Relaxed crystal structures

Sr2BiV3O11 (P-1), relaxed in r2SCAN+U:
{"group": "P-1", "cell": {"a": 6.984, "b": 7.011, "c": 10.228, "alpha": 98.89, "beta": 95.76, "gamma": 92.54}, "sites": [["Sr", "2i", 0.147, 0.2543, 0.476], ["Sr", "2i", 0.158, 0.6082, 0.8645], ["Bi", "2i", 0.3468, 0.0761, 0.1406], ["V", "2i", 0.1391, 0.1116, 0.8351], ["V", "2i", 0.3424, 0.7636, 0.5392], ["V", "2i", 0.3685, 0.577, 0.2369], ["O", "2i", 0.0452, 0.0578, 0.2326], ["O", "2i", 0.0842, 0.2586, 0.9727], ["O", "2i", 0.1637, 0.4657, 0.2634], ["O", "2i", 0.186, 0.9141, 0.4893], ["O", "2i", 0.2002, 0.2579, 0.7302], ["O", "2i", 0.1998, 0.6041, 0.5986], ["O", "2i", 0.3276, 0.7494, 0.1374], ["O", "2i", 0.3284, 0.9719, 0.8925], ["O", "2i", 0.4681, 0.1265, 0.3506], ["O", "2i", 0.4735, 0.6599, 0.4055], ["O", "2i", 0.4928, 0.4025, 0.1561]]}

NiMnV4O12 (P-1), relaxed in r2SCAN+U:
{"group": "P-1", "cell": {"a": 4.963, "b": 6.946, "c": 6.695, "alpha": 90.04, "beta": 110.88, "gamma": 110.46}, "sites": [["Mn", "1a", 0, 0, 0], ["Ni", "1c", 0, 0.5, 0], ["V", "2i", 0.6167, 0.4069, 0.3428], ["V", "2i", 0.6168, 0.9012, 0.3486], ["O", "2i", 0.3056, 0.3383, 0.111], ["O", "2i", 0.3076, 0.8147, 0.1146], ["O", "2i", 0.9276, 0.4827, 0.2764], ["O", "2i", 0.93, 0.9813, 0.2836], ["O", "2i", 0.375, 0.3448, 0.5574], ["O", "2i", 0.3955, 0.8481, 0.5721]]}
